Relaxed surfaces of Ba3Fe4Pd2As6 (I4/mmm)

Miller indices refer to the conventional cell with roughly a = 4.1 Å, c = 38.4 Å. A slab's termination, or an adsorbate's site, needn't be the most stable one. Unless it was free, the lattice is the bulk crystal's, which may come from another functional.

A (001) slab (12 As, 6 Ba, 8 Fe and 4 Pd atoms), relaxed in r2SCAN with the first 16 atoms held:
30
Lattice="5.7503 0 0 0 5.9295 0 0 0 35.0909" pbc="T T F"
As 0 0 12.487
As 2.875 2.965 12.487
Ba 2.875 0 14.279
Ba 0 2.965 14.279
As 0 0 16.183
As 2.875 2.965 16.183
Fe 1.438 1.482 17.513
Fe 4.313 1.482 17.513
Fe 1.438 4.447 17.513
Fe 4.313 4.447 17.513
As 2.875 0 18.844
As 0 2.965 18.844
Ba 0 0 20.735
Ba 2.875 2.965 20.735
As 2.875 0 22.625
As 0 2.965 22.625
Ba 2.875 2.965 8.286
As 2.875 0 9.659
As 0 2.965 9.675
Pd 1.44 1.482 11.086
Pd 4.31 1.482 11.086
Pd 1.44 4.447 11.086
Pd 4.31 4.447 11.086
Fe 1.421 1.495 23.969
Fe 4.33 1.495 23.969
Fe 1.422 4.433 23.969
Fe 4.328 4.433 23.969
As 2.875 2.964 25.308
As 0 5.928 25.348
Ba 2.875 5.928 26.692

A (001) slab (12 As, 6 Ba, 8 Fe and 4 Pd atoms), relaxed in r2SCAN with the first 12 atoms held:
30
Lattice="5.7503 0 0 0 5.9295 0 0 0 33.1866" pbc="T T F"
As 0 0 12.487
As 2.875 2.965 12.487
Ba 2.875 0 14.279
Ba 0 2.965 14.279
As 0 0 16.183
As 2.875 2.965 16.183
Fe 1.438 1.482 17.513
Fe 4.313 1.482 17.513
Fe 1.438 4.447 17.513
Fe 4.313 4.447 17.513
As 2.875 0 18.844
As 0 2.965 18.844
Ba 0 0 8.203
Ba 2.875 2.965 8.203
As 2.875 0 9.608
As 0 2.965 9.608
Pd 1.438 1.482 11.081
Pd 4.313 1.482 11.081
Pd 1.438 4.447 11.081
Pd 4.313 4.447 11.081
Ba 0 0 20.747
Ba 2.875 2.965 20.747
As 2.875 0 22.593
As 0 2.965 22.593
Fe 1.438 1.482 23.94
Fe 4.313 1.482 23.94
Fe 1.438 4.447 23.94
Fe 4.313 4.447 23.94
As 0 0 25.165
As 2.875 2.965 25.165

A (103) slab (36 As, 18 Ba, 24 Fe and 12 Pd atoms), relaxed in r2SCAN:
90
Lattice="8.2598 0 0 2.2549 20.2603 0 0 0 26.4804" pbc="T T F"
As 4.046 7.591 7.702
As 8.176 7.591 7.702
As 2.183 14.615 7.901
As 6.313 14.615 7.901
As 2.043 1.272 8.154
As 6.173 1.272 8.154
Pd 1.982 8.684 8.224
Pd 6.112 8.684 8.224
Fe 4.24 15.547 8.631
Fe 8.37 15.547 8.631
Fe 4.104 2.154 8.898
Fe 8.234 2.154 8.898
Ba 4.182 12.253 9.064
Ba 8.312 12.253 9.064
Ba 1.97 5.413 9.19
Ba 6.1 5.413 9.19
Ba 2.174 19.135 9.347
Ba 6.304 19.135 9.347
Pd 4.044 8.484 10.052
Pd 8.174 8.484 10.052
Fe 2.041 15.27 10.249
Fe 6.171 15.27 10.249
As 1.982 9.782 10.444
As 6.112 9.782 10.444
Fe 1.92 1.885 10.525
Fe 6.049 1.885 10.525
As 4.118 16.617 10.752
As 8.248 16.617 10.752
As 3.985 3.214 11.02
As 8.115 3.214 11.02
As 2.035 13.292 11.699
As 6.165 13.292 11.699
As 3.963 6.674 11.82
As 8.093 6.674 11.82
As 4.161 20.195 11.981
As 8.291 20.195 11.981
Pd 1.893 7.982 12.213
Pd 6.023 7.982 12.213
Fe 4.118 14.595 12.166
Fe 8.248 14.595 12.166
Fe 3.985 1.209 12.456
Fe 8.115 1.209 12.456
Ba 3.999 10.871 13.058
Ba 8.129 10.871 13.058
Ba 2.002 17.737 13.24
Ba 6.132 17.737 13.24
Ba 1.879 4.343 13.423
Ba 6.009 4.343 13.423
Fe 1.893 14.005 14.024
Fe 6.023 14.005 14.024
Fe 1.76 0.619 14.315
Fe 5.89 0.619 14.315
Pd 3.986 7.232 14.267
Pd 8.116 7.232 14.267
As 3.972 15.279 14.5
As 8.102 15.279 14.5
As 1.915 8.54 14.66
As 6.045 8.54 14.66
As 3.844 1.921 14.781
As 7.973 1.921 14.781
As 1.893 12 15.461
As 6.023 12 15.461
As 4.015 18.857 15.728
As 8.145 18.857 15.728
As 3.896 5.432 16.037
As 8.026 5.432 16.037
Fe 3.959 13.329 15.955
Fe 8.089 13.329 15.955
Fe 6.092 20.204 16.231
Fe 10.222 20.204 16.231
Pd 1.835 6.73 16.428
Pd 5.965 6.73 16.428
Ba 1.829 16.339 17.133
Ba 5.959 16.339 17.133
Ba 3.908 9.801 17.291
Ba 8.038 9.801 17.291
Ba 1.696 2.961 17.416
Ba 5.826 2.961 17.416
Fe 1.774 13.059 17.582
Fe 5.904 13.059 17.582
Fe 3.893 19.927 17.849
Fe 8.023 19.927 17.849
Pd 3.896 6.529 18.256
Pd 8.026 6.529 18.256
As 3.835 13.942 18.326
As 7.965 13.942 18.326
As 3.696 0.599 18.58
As 7.826 0.599 18.58
As 1.832 7.623 18.778
As 5.962 7.623 18.778

A (105) slab (36 As, 18 Ba, 24 Fe and 12 Pd atoms), relaxed in r2SCAN with the first 40 atoms held:
90
Lattice="8.2598 0 0 -1.7483 21.8778 0 0 0 26.7196" pbc="T T F"
Fe 2.192 21.797 11.239
Fe 6.322 21.797 11.239
As 2.002 8.764 11.289
As 6.132 8.764 11.289
Ba 2.128 17.983 11.54
Ba 6.258 17.983 11.54
As -0.127 5.325 11.791
As 4.003 5.325 11.791
Fe 2.065 14.169 11.84
Fe 6.195 14.169 11.84
Pd 1.938 6.558 12.45
Pd 6.068 6.558 12.45
As 0 15.343 12.468
As 4.13 15.343 12.468
Ba 1.875 2.772 12.765
Ba 6.005 2.772 12.765
As 2.002 12.023 13.033
As 6.132 12.023 13.033
Fe 0.063 20.824 13.059
Fe 4.193 20.824 13.059
As 3.877 0.119 13.687
As 8.007 0.119 13.687
Fe -0.063 13.196 13.66
Fe 4.067 13.196 13.66
Ba -0.127 9.37 13.954
Ba 4.003 9.37 13.954
Pd -0.19 5.584 14.27
Pd 3.94 5.584 14.27
As 0 18.677 14.252
As 4.13 18.677 14.252
As 1.875 6.816 14.929
As 6.005 6.816 14.929
Fe 2.065 19.85 14.879
Fe 6.195 19.85 14.879
Ba 2.002 16.036 15.18
Ba 6.132 16.036 15.18
As -0.253 3.378 15.431
As 3.877 3.378 15.431
Fe 1.938 12.222 15.48
Fe 6.068 12.222 15.48
As -0.073 7.287 8.074
As 4.058 7.285 8.072
Ba 6.393 19.813 8.204
Fe 6.382 15.924 8.601
Fe 2.25 16.031 8.709
As 0.154 17.178 8.741
As 4.379 17.168 8.774
Pd 1.994 8.229 8.855
Pd 6.123 8.232 8.855
Ba 1.983 4.84 9.139
Ba 6.116 4.841 9.141
As 6.215 13.716 9.447
As 2.092 13.766 9.437
As -0.075 2.044 9.787
Fe 1.992 0.91 9.925
Fe 6.112 0.917 9.931
As 4.053 2.116 9.948
Fe 0.001 15.053 10.017
Fe 4.149 15.058 10.026
Ba 0 11.327 10.305
Ba 4.109 11.325 10.297
Pd -0.071 7.572 10.564
Pd 4.06 7.575 10.563
As 4.261 20.539 10.644
As 0.127 20.528 10.655
As -0.131 13.481 16.076
As 4.003 13.491 16.065
Pd 1.818 4.566 16.157
Pd 5.949 4.57 16.155
Ba 1.769 0.817 16.422
Ba 5.878 0.815 16.415
Fe -0.019 18.961 16.694
Fe 4.129 18.967 16.702
As 1.826 10.026 16.772
Fe -0.233 11.225 16.789
Fe 3.887 11.232 16.795
As 5.954 10.098 16.933
As 2.038 20.253 17.283
As 6.175 20.304 17.273
Ba -0.238 7.3 17.579
Ba 3.895 7.302 17.58
Pd -0.245 3.91 17.864
Pd 3.884 3.913 17.865
As -0.249 16.852 17.946
As 3.975 16.842 17.978
Fe 1.88 17.989 18.011
Fe 6.007 18.096 18.119
Ba 5.996 14.206 18.516
As 1.82 4.857 18.648
As 5.951 4.855 18.645
